Relaxed crystal structures

Ge4Se9 (Pca21), relaxed in r2SCAN+D4:
{"group": "Pca2_1", "cell": {"a": 17.894, "b": 7.049, "c": 12.246}, "sites": [["Ge", "4a", 0.0417, 0.1773, 0], ["Ge", "4a", 0.1451, 0.6802, 0.4986], ["Ge", "4a", 0.1697, 0.8138, 0.9231], ["Ge", "4a", 0.2256, 0.3115, 0.9336], ["Se", "4a", 0.0077, 0.3298, 0.8333], ["Se", "4a", 0.0446, 0.8417, 0.9799], ["Se", "4a", 0.0523, 0.7553, 0.6302], ["Se", "4a", 0.1091, 0.8275, 0.332], ["Se", "4a", 0.1488, 0.2985, 0.0897], ["Se", "4a", 0.1478, 0.343, 0.4827], ["Se", "4a", 0.1781, 0.5419, 0.8102], ["Se", "4a", 0.2155, 0.0568, 0.8078], ["Se", "4a", 0.244, 0.7928, 0.0804]]}

SiAs2 (Pbam), relaxed in vdW-DF-cx:
{"group": "Pbam", "cell": {"a": 9.955, "b": 14.685, "c": 3.673}, "sites": [["Si", "4g", 0.0839, 0.1401, 0], ["Si", "4h", 0.1993, 0.7643, 0.5], ["As", "4g", 0.1522, 0.2943, 0], ["As", "4g", 0.2284, 0.5381, 0], ["As", "4h", 0.0593, 0.8971, 0.5], ["As", "4h", 0.0979, 0.6124, 0.5]]}

AuI (P42/ncm), relaxed in r2SCAN+D4:
{"group": "P4_2/ncm", "origin": 2, "cell": {"a": 4.313, "c": 14.127}, "sites": [["Au", "4c", 0, 0, 0.5], ["I", "4e", 0.25, 0.25, 0.1513]]}
